Relaxed structures: ZnSe/Zn0.5625Cd0.4375S on GaAs(110)

Each layer is strained to the substrate's lattice, and an alloy is one quasirandom cell.

A superlattice of the two layers (Cd14S32Se32Zn50), relaxed in r2SCAN:
128
Lattice="7.9917 0 0 0 11.302 0 0 0 31.5586" pbc="T T T"
Zn 0.019 0.016 0.982
Zn 3.965 0.024 1.013
Zn 0.022 5.748 0.985
Zn 3.965 5.759 1.044
Se 1.987 9.873 0.974
Se 1.993 4.323 1.099
Se 5.99 4.38 1.099
Se 5.989 9.965 1.108
Se 0.001 1.467 2.973
Se 3.989 1.467 3.004
Zn 5.99 2.887 3.035
Se 0 7.134 3.011
Zn 1.993 8.543 3.028
Zn 1.995 2.879 3.062
Se 3.993 7.141 3.055
Zn 5.995 8.539 3.079
Zn 0.01 0.074 4.996
Zn 4.006 0.071 5.015
Se 2.004 4.299 5.045
Se 6.004 4.293 5.032
Zn 0.007 5.711 5.008
Zn 4.006 5.705 5.025
Se 2.005 9.965 5.013
Se 6.005 9.966 5.052
Se 0.02 1.473 7.007
Se 4.013 1.477 7.019
Zn 2.015 2.886 7.039
Zn 6.017 2.882 7.025
Se 0.019 7.126 7.01
Se 4.015 7.133 7.008
Zn 2.015 8.542 7.007
Zn 6.017 8.541 7.036
Zn 0.026 0.061 9.006
Zn 4.017 0.06 9.014
Se 2.021 4.303 9.029
Se 6.019 4.305 9.009
Zn 0.026 5.716 9.012
Zn 4.02 5.71 8.99
Se 2.02 9.949 9.011
Se 6.018 9.954 9.028
Se 0.024 1.486 10.996
Se 4.019 1.48 11.007
Zn 2.024 2.893 11.03
Zn 6.018 2.891 11.001
Se 0.025 7.12 11.017
Se 4.019 7.123 10.976
Zn 2.023 8.534 11.011
Zn 6.02 8.532 11.018
Zn 0.019 0.064 12.977
Zn 4.017 0.067 13.002
Se 2.015 4.286 13.045
Se 6.011 4.289 13.004
Zn 0.019 5.713 13.021
Zn 4.014 5.71 12.963
Se 2.012 9.963 12.997
Se 6.018 9.959 13
Se 3.999 7.219 14.873
Se 0.002 1.397 15.023
Se 4.002 1.443 15.024
Zn 1.975 2.845 15.038
Zn 6.022 2.856 14.994
Se 0.009 7.125 15.026
Zn 1.979 8.584 15.019
Zn 6.021 8.588 15.031
S 6.105 4.261 16.841
Cd 3.959 5.601 16.927
S 5.997 9.931 16.949
S 1.867 4.161 16.964
Zn 0.016 5.614 16.974
S 1.99 9.884 16.966
Zn 0.02 11.198 16.981
Zn 3.968 11.215 16.961
S 3.862 1.391 18.779
Zn 1.919 2.721 18.812
Cd 6.038 2.7 18.826
S 7.989 7.044 18.846
S 3.993 7.277 18.825
Zn 1.938 8.433 18.833
Zn 6.051 8.445 18.779
S 0.109 1.23 18.906
S 1.866 4.173 20.658
S 6.103 9.818 20.659
S 6.095 4.311 20.786
Cd 3.938 5.643 20.756
Zn 0.025 5.652 20.768
S 1.853 9.689 20.816
Zn 0.025 11.136 20.789
Cd 3.937 11.126 20.772
Cd 1.928 2.718 22.737
S 7.98 1.088 22.76
Cd 6.044 2.719 22.757
S 0.112 6.92 22.766
S 3.859 7.148 22.772
Zn 1.919 8.422 22.791
Cd 6.046 8.421 22.772
S 3.985 1.246 22.86
S 6.095 4.318 24.71
Zn 0.019 5.644 24.741
S 1.968 9.809 24.71
Zn 0.019 11.15 24.748
Zn 3.936 11.177 24.747
S 1.85 4.181 24.803
Cd 3.932 5.628 24.783
S 5.98 9.938 24.813
S 3.85 1.377 26.555
Zn 1.914 2.714 26.618
Cd 6.031 2.688 26.647
S 7.987 7.066 26.622
Zn 1.942 8.441 26.63
Zn 6.049 8.458 26.624
S 0.109 1.213 26.663
S 3.995 7.286 26.692
S 1.866 4.186 28.442
Zn 0.025 5.65 28.529
S 6.106 9.83 28.497
S 6.099 4.317 28.592
Cd 3.94 5.637 28.611
S 1.868 9.694 28.612
Zn 0.032 11.147 28.583
Cd 3.943 11.145 28.578
S 7.988 1.166 30.516
Cd 1.946 2.775 30.543
S 0.117 6.925 30.525
S 3.991 1.301 30.641
Cd 6.038 2.772 30.593
Zn 1.953 8.383 30.558
Cd 6.036 8.39 30.573
S 3.875 7.069 30.693
